Relaxed structures: MgIr3

Hydrostatic pressure was applied to MgIr3. The atoms and the lattice relaxed at each pressure.

MgIr3 (Imm2), relaxed in optPBE-vdW (VASP):
{"group": "Imm2", "cell": {"a": 2.784, "b": 8.897, "c": 4.811}, "sites": [["Ir", "2b", 0, 0.5, 0.0171], ["Ir", "4d", 0, 0.2446, 0.3288], ["Mg", "2a", 0, 0, 0.0017]]}

MgIr3 (Imm2), relaxed in SCAN (VASP):
{"group": "Imm2", "cell": {"a": 2.701, "b": 8.694, "c": 4.699}, "sites": [["Ir", "2b", 0, 0.5, 0.0183], ["Ir", "4d", 0, 0.2436, 0.3278], ["Mg", "2a", 0, 0, 0.0026]]}

MgIr3 (Imm2), relaxed in HISS+SOC (our DFT code):
{"group": "Imm2", "cell": {"a": 2.723, "b": 8.769, "c": 4.708}, "sites": [["Ir", "2b", 0, 0.5, 0.9823], ["Ir", "4d", 0, 0.2446, 0.6716], ["Mg", "2a", 0, 0, 0.9981]]}

MgIr3 (Imm2), at 3 GPa, relaxed in r2SCAN (our DFT code):
{"group": "Imm2", "cell": {"a": 2.739, "b": 8.77, "c": 4.74}, "sites": [["Ir", "2b", 0, 0.5, 0.0172], ["Ir", "4d", 0, 0.2444, 0.3287], ["Mg", "2a", 0, 0, 0.0019]]}

MgIr3 (Imm2), at 3 GPa, relaxed in PBEsol (our DFT code):
{"group": "Imm2", "cell": {"a": 2.724, "b": 8.749, "c": 4.731}, "sites": [["Ir", "2b", 0, 0.5, 0.9831], ["Ir", "4d", 0, 0.2442, 0.6713], ["Mg", "2a", 0, 0, 0.9978]]}

MgIr3 (Imm2), at 3 GPa, relaxed in SCAN (VASP):
{"group": "Imm2", "cell": {"a": 2.692, "b": 8.666, "c": 4.683}, "sites": [["Ir", "2b", 0, 0.5, 0.0181], ["Ir", "4d", 0, 0.2438, 0.3278], ["Mg", "2a", 0, 0, 0.0028]]}

MgIr3 (Imm2), at 3 GPa, relaxed in HISS+SOC (our DFT code):
{"group": "Imm2", "cell": {"a": 2.713, "b": 8.739, "c": 4.693}, "sites": [["Ir", "2b", 0, 0.5, 0.9825], ["Ir", "4d", 0, 0.2447, 0.6716], ["Mg", "2a", 0, 0, 0.9979]]}

MgIr3 (Imm2), at 3 GPa, relaxed in LDA (SIESTA):
{"group": "Imm2", "cell": {"a": 2.711, "b": 8.7, "c": 4.706}, "sites": [["Ir", "2b", 0, 0.5, 0.0166], ["Ir", "4d", 0, 0.2447, 0.3285], ["Mg", "2a", 0, 0, 0.0029]]}

MgIr3 (Imm2), at 6 GPa, relaxed in r2SCAN (our DFT code):
{"group": "Imm2", "cell": {"a": 2.729, "b": 8.74, "c": 4.723}, "sites": [["Ir", "2b", 0, 0.5, 0.017], ["Ir", "4d", 0, 0.2446, 0.3287], ["Mg", "2a", 0, 0, 0.0022]]}

MgIr3 (Imm2), at 6 GPa, relaxed in PBEsol (our DFT code):
{"group": "Imm2", "cell": {"a": 2.715, "b": 8.719, "c": 4.715}, "sites": [["Ir", "2b", 0, 0.5, 0.9833], ["Ir", "4d", 0, 0.2444, 0.6713], ["Mg", "2a", 0, 0, 0.9976]]}

MgIr3 (Imm2), at 6 GPa, relaxed in SCAN (VASP):
{"group": "Imm2", "cell": {"a": 2.683, "b": 8.639, "c": 4.668}, "sites": [["Ir", "2b", 0, 0.5, 0.018], ["Ir", "4d", 0, 0.2439, 0.3278], ["Mg", "2a", 0, 0, 0.003]]}

MgIr3 (Imm2), at 6 GPa, relaxed in HISS+SOC (our DFT code):
{"group": "Imm2", "cell": {"a": 2.705, "b": 8.711, "c": 4.678}, "sites": [["Ir", "2b", 0, 0.5, 0.9827], ["Ir", "4d", 0, 0.2449, 0.6716], ["Mg", "2a", 0, 0, 0.9976]]}

MgIr3 (Imm2), at 6 GPa, relaxed in LDA (SIESTA):
{"group": "Imm2", "cell": {"a": 2.702, "b": 8.671, "c": 4.69}, "sites": [["Ir", "2b", 0, 0.5, 0.0165], ["Ir", "4d", 0, 0.2448, 0.3284], ["Mg", "2a", 0, 0, 0.0031]]}

MgIr3 (Imm2), at 12 GPa, relaxed in r2SCAN (our DFT code):
{"group": "Imm2", "cell": {"a": 2.712, "b": 8.685, "c": 4.693}, "sites": [["Ir", "2b", 0, 0.5, 0.0166], ["Ir", "4d", 0, 0.2449, 0.3286], ["Mg", "2a", 0, 0, 0.0026]]}

MgIr3 (Imm2), at 12 GPa, relaxed in PBEsol (our DFT code):
{"group": "Imm2", "cell": {"a": 2.698, "b": 8.664, "c": 4.684}, "sites": [["Ir", "2b", 0, 0.5, 0.0164], ["Ir", "4d", 0, 0.2448, 0.3286], ["Mg", "2a", 0, 0, 0.0028]]}

MgIr3 (Imm2), at 12 GPa, relaxed in optPBE-vdW (VASP):
{"group": "Imm2", "cell": {"a": 2.742, "b": 8.768, "c": 4.739}, "sites": [["Ir", "2b", 0, 0.5, 0.0162], ["Ir", "4d", 0, 0.2454, 0.3288], ["Mg", "2a", 0, 0, 0.0027]]}

MgIr3 (Imm2), at 12 GPa, relaxed in SCAN (VASP):
{"group": "Imm2", "cell": {"a": 2.668, "b": 8.59, "c": 4.64}, "sites": [["Ir", "2b", 0, 0.5, 0.0176], ["Ir", "4d", 0, 0.2442, 0.3278], ["Mg", "2a", 0, 0, 0.0034]]}

MgIr3 (Imm2), at 12 GPa, relaxed in HSE06 (our DFT code):
{"group": "Imm2", "cell": {"a": 2.7, "b": 8.672, "c": 4.664}, "sites": [["Ir", "2b", 0, 0.5, 0.0175], ["Ir", "4d", 0, 0.2452, 0.3278], ["Mg", "2a", 0, 0, 0.0034]]}

MgIr3 (Imm2), at 12 GPa, relaxed in HISS+SOC (our DFT code):
{"group": "Imm2", "cell": {"a": 2.689, "b": 8.657, "c": 4.65}, "sites": [["Ir", "2b", 0, 0.5, 0.0169], ["Ir", "4d", 0, 0.2452, 0.3284], ["Mg", "2a", 0, 0, 0.0028]]}

MgIr3 (Imm2), at 12 GPa, relaxed in LDA (SIESTA):
{"group": "Imm2", "cell": {"a": 2.685, "b": 8.619, "c": 4.66}, "sites": [["Ir", "2b", 0, 0.5, 0.0161], ["Ir", "4d", 0, 0.2452, 0.3284], ["Mg", "2a", 0, 0, 0.0035]]}
